Relaxed structures: R-3m Pt3Te4(0001) on R-3m KLuS2(0001)

2 cells of Pt3Te4(0001) on 2 of KLuS2(0001), with [1-210] along [11-20]; the film is strained by −1.7% and −1.7% in the plane and +2.8% along its normal. The learned potential PET-MAD placed the film on the substrate, for up to three pairs of terminations. DFT then relaxed up to 6 Å on each side of the interface, with the rest of the substrate held and the rest of the film rigid, and the same atoms of each slab alone.

The interface (6 K, 6 Lu, 6 Pt, 12 S and 8 Te atoms), relaxed in r2SCAN+rVV10:
38
Lattice="-1.9641 3.4019 0 -5.8923 -3.4019 0 0 0 48" pbc="T T F"
K -3.948 -0.014 7.241
S -5.898 -1.136 9.13
S -1.962 -1.132 9.111
Lu -3.949 -2.278 10.592
Lu -1.952 1.14 10.567
S -3.921 0.005 12.043
S -0.009 -0.005 12.047
K -5.892 -1.134 14.174
K -1.964 -1.134 14.174
S -3.928 -2.268 16.349
S -1.964 1.134 16.349
Lu -3.928 0 17.8
Lu 0 0 17.8
S -5.892 -1.134 19.251
S -1.964 -1.134 19.251
K -3.928 -2.268 21.426
K -1.964 1.134 21.426
S -7.842 0.006 23.57
S -3.928 -0.002 23.576
Lu -3.906 2.278 25.03
Lu -5.903 -1.142 25.053
S -1.957 1.135 26.448
S -5.888 1.133 26.457
K -3.916 0.002 28.421
Te -5.936 -1.173 31.164
Te -3.952 2.241 31.209
Pt -3.97 -0.037 32.441
Pt -1.988 3.374 32.447
Pt -5.922 1.103 33.921
Pt -1.995 1.102 33.926
Te -5.915 -1.161 35.183
Te -3.951 2.241 35.19
Te -4.01 -0.06 37.855
Te -2.046 3.342 37.855
Pt -5.972 1.075 39.279
Pt -2.044 1.075 39.279
Te -5.973 -1.195 40.725
Te -4.009 2.207 40.725

The strained slab of R-3m Pt3Te4(0001) alone (6 Pt and 8 Te atoms), relaxed in r2SCAN+rVV10:
14
Lattice="-1.9641 3.4019 0 -5.8923 -3.4019 0 0 0 23.04" pbc="T T F"
Te -5.894 -1.153 6.745
Te -3.93 2.249 6.745
Pt -3.933 -0.02 8.001
Pt -1.969 3.381 8.001
Pt -5.894 1.115 9.491
Pt -1.966 1.115 9.491
Te -5.891 -1.151 10.753
Te -3.927 2.251 10.753
Te -3.954 -0.027 13.478
Te -1.989 3.375 13.478
Pt -5.916 1.107 14.902
Pt -1.988 1.107 14.902
Te -5.917 -1.163 16.348
Te -3.953 2.239 16.348

The interface (6 K, 6 Lu, 6 Pt, 12 S and 8 Te atoms), relaxed in r2SCAN+rVV10:
38
Lattice="-1.9641 3.4019 0 -5.8923 -3.4019 0 0 0 48" pbc="T T F"
K -3.948 -0.014 7.268
S -1.962 -1.132 9.138
S -5.898 -1.136 9.157
Lu -3.949 -2.278 10.619
Lu -1.952 1.14 10.595
S -3.921 0.005 12.07
S -0.009 -0.005 12.074
K -5.892 -1.134 14.201
K -1.964 -1.134 14.201
S -3.928 -2.268 16.376
S -1.964 1.134 16.376
Lu -3.928 0 17.827
Lu 0 0 17.827
S -5.892 -1.134 19.278
S -1.964 -1.134 19.278
K -3.928 -2.268 21.453
K -1.964 1.134 21.453
S -7.844 0.005 23.597
S -3.929 -0.002 23.605
Lu -5.906 -1.144 25.078
Lu -3.906 2.278 25.058
S -5.892 1.131 26.486
S -1.957 1.136 26.485
K -3.916 0.002 28.424
Te -5.897 -1.153 31.199
Te -3.914 2.261 31.218
Pt -7.844 -0.009 32.634
Pt -3.927 -0.015 32.631
Te -5.885 1.123 34.043
Te -1.955 1.123 34.052
Te -5.933 -1.173 36.674
Te -3.969 2.229 36.674
Pt -3.971 -0.041 37.949
Pt -2.007 3.361 37.949
Pt -5.936 1.092 39.447
Pt -2.008 1.092 39.447
Te -5.936 -1.176 40.708
Te -3.972 2.225 40.708

The strained slab of R-3m Pt3Te4(0001) alone (6 Pt and 8 Te atoms), relaxed in r2SCAN+rVV10:
14
Lattice="-1.9641 3.4019 0 -5.8923 -3.4019 0 0 0 23.04" pbc="T T F"
Te -5.851 -1.128 6.763
Te -3.888 2.274 6.762
Pt -7.815 0.005 8.188
Pt -3.886 0.006 8.188
Te -5.849 1.141 9.596
Te -1.92 1.141 9.597
Te -5.87 -1.135 12.313
Te -3.906 2.267 12.313
Pt -7.836 -0.003 13.588
Pt -3.908 -0.003 13.588
Pt -5.873 1.129 15.085
Pt -1.945 1.129 15.085
Te -5.873 -1.139 16.346
Te -3.909 2.263 16.346
